Relaxed structures: Fm-3m Al(111) on P6/mmm CoSn(20-21)

14 cells of Al(111) on 2 of CoSn(20-21), with [2-1-1] along [11-2-6]; the film is strained by +3.5% and +0.1% in the plane and −1.2% along its normal. The learned potential PET-MAD placed the film on the substrate, for up to three pairs of terminations. DFT then relaxed up to 6 Å on each side of the interface, with the rest of the substrate held and the rest of the film rigid, and the same atoms of each slab alone.

The interface (Al84Co36Sn36), relaxed in r2SCAN+rVV10:
156
Lattice="-2.6155 9.4985 0 -10.4619 0 0 0 0 38.4" pbc="T T F"
Sn -10.473 6.163 7.237
Sn -5.242 6.163 7.237
Sn -7.849 1.806 7.739
Sn -2.618 1.806 7.739
Co -10.464 8.693 7.705
Co -5.233 8.693 7.705
Sn -7.852 8.83 7.69
Sn -2.621 8.83 7.69
Co -9.059 4.119 7.888
Co -6.647 4.117 7.888
Co -3.828 4.119 7.888
Co -1.416 4.117 7.888
Sn -10.465 2.543 9.25
Sn -5.234 2.543 9.25
Co -9.124 0.406 9.649
Co -6.576 0.405 9.649
Co -3.893 0.406 9.649
Co -1.345 0.405 9.649
Co -10.464 5.135 9.681
Co -5.233 5.135 9.681
Sn -7.85 5.215 9.756
Sn -2.619 5.215 9.756
Sn -10.463 7.67 9.967
Sn -5.232 7.67 9.967
Sn -7.848 8.449 11.305
Sn -2.617 8.449 11.305
Co -10.464 1.5 11.625
Sn -7.849 1.511 11.629
Co -5.233 1.5 11.625
Sn -2.618 1.511 11.629
Co -11.76 6.257 11.677
Co -9.167 6.258 11.678
Co -6.529 6.257 11.677
Co -3.936 6.258 11.678
Sn -10.462 4.039 11.966
Sn -5.231 4.039 11.966
Sn -7.839 4.8 13.313
Sn -2.624 4.787 13.31
Co -9.148 2.584 13.621
Co -6.539 2.59 13.646
Co -3.911 2.579 13.641
Co -1.323 2.572 13.619
Sn -10.461 7.293 13.62
Sn -5.243 7.276 13.626
Co -7.849 7.349 13.684
Co -2.62 7.331 13.666
Sn -10.476 0.397 13.946
Sn -5.227 0.399 13.941
Sn -2.619 1.049 15.258
Sn -7.859 1.088 15.251
Co -11.752 8.376 15.539
Sn -10.453 3.734 15.6
Co -7.885 3.727 15.582
Co -2.579 3.673 15.583
Co -3.963 8.32 15.562
Co -9.183 8.424 15.577
Co -6.511 8.382 15.606
Sn -5.218 3.543 15.73
Sn -7.844 6.219 16.069
Sn -2.616 6.155 16.054
Sn -5.206 6.864 17.315
Sn -10.459 7.056 17.291
Sn -5.254 0.177 17.373
Sn -2.647 9.384 17.409
Sn -2.207 2.5 17.739
Sn -8.169 2.614 17.733
Co -11.633 4.83 17.754
Co -3.843 4.527 17.911
Co -6.57 4.724 17.914
Co -5.087 9.388 17.937
Co -8.074 0.017 17.988
Co -9.057 5.03 18.111
Al -5.361 2.711 18.536
Al -7.531 6.684 19.406
Al -10.599 3.53 19.542
Al -2.515 5.763 19.532
Al -3.966 0.346 19.842
Al -5.218 5.163 19.827
Al -4.468 7.898 19.837
Al -12.018 8.276 19.836
Al -9.245 8.886 19.816
Al -1.26 0.99 19.897
Al -10.216 6.11 19.884
Al -8.782 1.345 20.006
Al -7.83 4.127 19.989
Al -3.321 3.185 20.099
Al -5.599 0.659 22.089
Al -10.446 2.058 22.141
Al -1.971 4.119 22.134
Al -9.683 4.698 22.138
Al -6.895 5.478 22.128
Al -4.057 6.143 22.1
Al -11.733 6.761 22.12
Al -8.923 7.408 22.1
Al -6.15 8.141 22.084
Al -3.315 8.852 22.137
Al -2.796 1.388 22.17
Al -7.632 2.643 22.16
Al -4.947 3.412 22.156
Al -10.971 9.425 22.208
Al -9.999 0.459 24.439
Al -7.197 1.137 24.439
Al -4.395 1.816 24.439
Al -1.592 2.494 24.439
Al -9.252 3.172 24.439
Al -6.45 3.851 24.439
Al -3.647 4.529 24.439
Al -11.307 5.208 24.439
Al -8.505 5.886 24.439
Al -5.702 6.565 24.439
Al -2.9 7.243 24.439
Al -10.56 7.922 24.439
Al -7.757 8.6 24.439
Al -4.955 9.279 24.439
Al -3.959 0.233 26.709
Al -1.156 0.911 26.709
Al -8.816 1.589 26.709
Al -6.014 2.268 26.709
Al -3.211 2.946 26.709
Al -10.871 3.625 26.709
Al -8.069 4.303 26.709
Al -5.266 4.982 26.709
Al -2.464 5.66 26.709
Al -10.124 6.339 26.709
Al -7.321 7.017 26.709
Al -4.519 7.696 26.709
Al -12.179 8.374 26.709
Al -9.377 9.053 26.709
Al -8.357 0 28.973
Al -5.555 0.679 28.973
Al -2.753 1.357 28.973
Al -10.412 2.036 28.973
Al -7.61 2.714 28.973
Al -4.808 3.393 28.973
Al -2.005 4.071 28.973
Al -9.665 4.75 28.973
Al -6.863 5.428 28.973
Al -4.061 6.106 28.973
Al -11.72 6.785 28.973
Al -8.918 7.463 28.973
Al -6.115 8.142 28.973
Al -3.313 8.82 28.973
Al -9.97 0.455 31.269
Al -7.168 1.133 31.269
Al -4.366 1.812 31.269
Al -1.563 2.49 31.269
Al -9.223 3.169 31.269
Al -6.421 3.847 31.269
Al -3.619 4.526 31.269
Al -11.278 5.204 31.269
Al -8.476 5.883 31.269
Al -5.673 6.561 31.269
Al -2.871 7.24 31.269
Al -10.531 7.918 31.269
Al -7.728 8.597 31.269
Al -4.926 9.275 31.269

The strained slab of Fm-3m Al(111) alone (Al84), relaxed in r2SCAN+rVV10:
84
Lattice="-2.6155 9.4985 0 -10.4619 0 0 0 0 25.6" pbc="T T F"
Al -3.964 0.221 7.039
Al -1.161 0.899 7.039
Al -8.821 1.578 7.039
Al -6.019 2.256 7.039
Al -3.217 2.935 7.039
Al -10.876 3.613 7.039
Al -8.074 4.292 7.039
Al -5.272 4.97 7.039
Al -2.469 5.648 7.039
Al -10.129 6.327 7.039
Al -7.327 7.005 7.039
Al -4.524 7.684 7.039
Al -12.184 8.362 7.039
Al -9.382 9.041 7.039
Al -5.571 0.671 9.36
Al -2.769 1.349 9.36
Al -10.428 2.028 9.36
Al -7.626 2.706 9.36
Al -4.824 3.385 9.36
Al -2.022 4.063 9.36
Al -9.681 4.742 9.36
Al -6.879 5.42 9.36
Al -4.077 6.099 9.36
Al -11.736 6.777 9.36
Al -8.934 7.456 9.36
Al -6.132 8.134 9.36
Al -3.329 8.812 9.36
Al -10.989 9.491 9.36
Al -9.992 0.433 11.664
Al -7.19 1.111 11.664
Al -4.388 1.79 11.664
Al -1.585 2.468 11.664
Al -9.245 3.147 11.664
Al -6.443 3.825 11.664
Al -3.64 4.504 11.664
Al -11.3 5.182 11.664
Al -8.498 5.861 11.664
Al -5.696 6.539 11.664
Al -2.893 7.218 11.664
Al -10.553 7.896 11.664
Al -7.751 8.575 11.664
Al -4.948 9.253 11.664
Al -3.952 0.207 13.934
Al -1.15 0.885 13.934
Al -8.809 1.564 13.934
Al -6.007 2.242 13.934
Al -3.205 2.921 13.934
Al -10.864 3.599 13.934
Al -8.062 4.278 13.934
Al -5.26 4.956 13.934
Al -2.457 5.634 13.934
Al -10.117 6.313 13.934
Al -7.315 6.991 13.934
Al -4.512 7.67 13.934
Al -12.172 8.348 13.934
Al -9.37 9.027 13.934
Al -5.548 0.653 16.198
Al -2.746 1.331 16.198
Al -10.406 2.01 16.198
Al -7.603 2.688 16.198
Al -4.801 3.367 16.198
Al -1.999 4.045 16.198
Al -9.658 4.724 16.198
Al -6.856 5.402 16.198
Al -4.054 6.081 16.198
Al -11.713 6.759 16.198
Al -8.911 7.438 16.198
Al -6.109 8.116 16.198
Al -3.306 8.795 16.198
Al -10.966 9.473 16.198
Al -9.964 0.429 18.494
Al -7.161 1.108 18.494
Al -4.359 1.786 18.494
Al -1.557 2.465 18.494
Al -9.216 3.143 18.494
Al -6.414 3.822 18.494
Al -3.612 4.5 18.494
Al -11.271 5.179 18.494
Al -8.469 5.857 18.494
Al -5.667 6.535 18.494
Al -2.864 7.214 18.494
Al -10.524 7.892 18.494
Al -7.722 8.571 18.494
Al -4.919 9.249 18.494
